Relaxed surfaces of AgTe2 (Pa-3)

Miller indices refer to the conventional cell with roughly a = 7.0 Å. A slab's termination, or an adsorbate's site, needn't be the most stable one. Unless it was free, the lattice is the bulk crystal's, which may come from another functional.

A (100) slab (8 Ag and 16 Te atoms), relaxed in r2SCAN:
24
Lattice="7.0163 0 0 0 7.0163 0 0 0 26.4931" pbc="T T F"
Te 2.659 2.559 7.236
Te 0.849 6.067 7.236
Ag 0.109 3.428 8.195
Ag 3.399 6.936 8.195
Te 6.202 0.702 8.637
Te 4.322 4.21 8.637
Te 2.703 0.907 10.812
Te 0.805 4.415 10.812
Ag 6.966 0.112 11.445
Ag 3.559 3.62 11.445
Te 6.239 2.817 12.332
Te 4.286 6.325 12.332
Te 2.73 2.817 14.161
Te 0.778 6.325 14.161
Ag 3.458 0.112 15.048
Ag 0.05 3.62 15.048
Te 6.211 0.907 15.681
Te 4.313 4.415 15.681
Te 2.694 0.702 17.856
Te 0.814 4.21 17.856
Ag 3.617 3.428 18.298
Ag 6.907 6.936 18.298
Te 6.167 2.559 19.258
Te 4.357 6.067 19.258

A (201) slab (16 Ag and 32 Te atoms), relaxed in r2SCAN:
48
Lattice="7.0163 0 0 0 15.6889 0 0 0 27.4868" pbc="T T F"
Te 1.044 4.021 7.309
Te 2.531 13.704 8.151
Ag 3.386 4.871 8.563
Te 4.325 11.714 8.597
Te 2.644 7.564 8.728
Ag 6.986 12.695 8.921
Te 6.249 5.032 9.088
Te 0.798 1.323 9.348
Ag 3.242 0.029 10.046
Ag 0.069 7.632 9.977
Te 6.111 15 10.175
Te 0.852 10.405 10.278
Te 4.355 8.146 10.756
Te 2.759 4.231 11.226
Ag 3.618 10.972 11.289
Ag 6.991 3.25 11.356
Te 4.278 2.035 11.772
Te 2.679 13.677 12.017
Te 6.313 11.32 12.346
Te 0.875 7.264 12.764
Ag 6.962 14.174 12.908
Ag 3.6 6.281 13.005
Te 0.79 1.302 13.402
Te 6.278 5.184 13.436
Te 2.77 10.505 14.05
Te 4.298 14.387 14.085
Ag 0.091 9.407 14.482
Ag 3.454 1.515 14.579
Te 4.383 8.425 14.723
Te 2.805 4.369 15.14
Te 6.187 2.012 15.47
Te 0.77 13.654 15.715
Ag 3.483 12.439 16.13
Ag 0.11 4.717 16.197
Te 6.267 11.458 16.261
Te 0.847 7.543 16.731
Te 4.36 5.284 17.208
Te 2.603 0.689 17.311
Ag 6.75 15.66 17.441
Ag 3.578 8.057 17.51
Te 4.307 14.366 18.139
Te 2.74 10.657 18.399
Ag 3.478 2.994 18.566
Te 6.152 8.125 18.759
Te 0.817 3.975 18.89
Ag 6.894 10.817 18.924
Te 6.039 1.985 19.336
Te 4.552 11.668 20.178

A (210) slab (16 Ag and 32 Te atoms), relaxed in r2SCAN:
48
Lattice="7.0163 0 0 0 15.6889 0 0 0 27.6527" pbc="T T F"
Te 4.453 1.917 7.424
Te 2.713 3.935 7.942
Te 2.401 8.126 8.01
Te 0.969 15.58 8.042
Ag 0.2 2.562 8.123
Ag 3.551 0.002 9.324
Ag 0.026 7.858 9.427
Te 4.224 7.509 9.921
Te 4.364 11.507 10.226
Te 6.3 15.171 10.152
Te 6.148 3.675 10.428
Ag 3.462 4.737 10.626
Ag 6.931 12.562 10.982
Te 2.737 13.537 11.025
Te 0.756 5.723 11.153
Te 0.79 9.905 11.237
Te 2.654 1.97 11.278
Ag 3.61 9.434 12.094
Ag 6.979 1.513 12.259
Te 4.268 1.211 13.326
Te 4.29 5.21 13.395
Te 6.258 9.171 13.369
Te 6.184 13.047 13.755
Ag 3.454 14.069 13.791
Ag 6.962 6.326 13.861
Te 2.676 7.349 13.898
Te 0.76 3.496 14.327
Te 2.75 11.225 14.284
Te 0.782 15.185 14.258
Ag 3.471 3.194 15.393
Ag 0.101 10.962 15.558
Te 6.162 2.737 16.375
Te 4.298 10.49 16.415
Te 4.265 14.673 16.5
Te 6.245 6.859 16.628
Ag 3.423 7.833 16.671
Ag 6.971 15.658 17.026
Te 2.639 1.032 17.225
Te 0.856 8.889 17.426
Te 2.792 5.224 17.501
Te 0.715 12.887 17.731
Ag 3.534 12.538 18.225
Ag 0.043 4.704 18.328
Ag 3.708 2.144 19.53
Te 4.477 4.816 19.611
Te 5.91 12.27 19.642
Te 6.221 0.771 19.711
Te 0.945 2.79 20.228
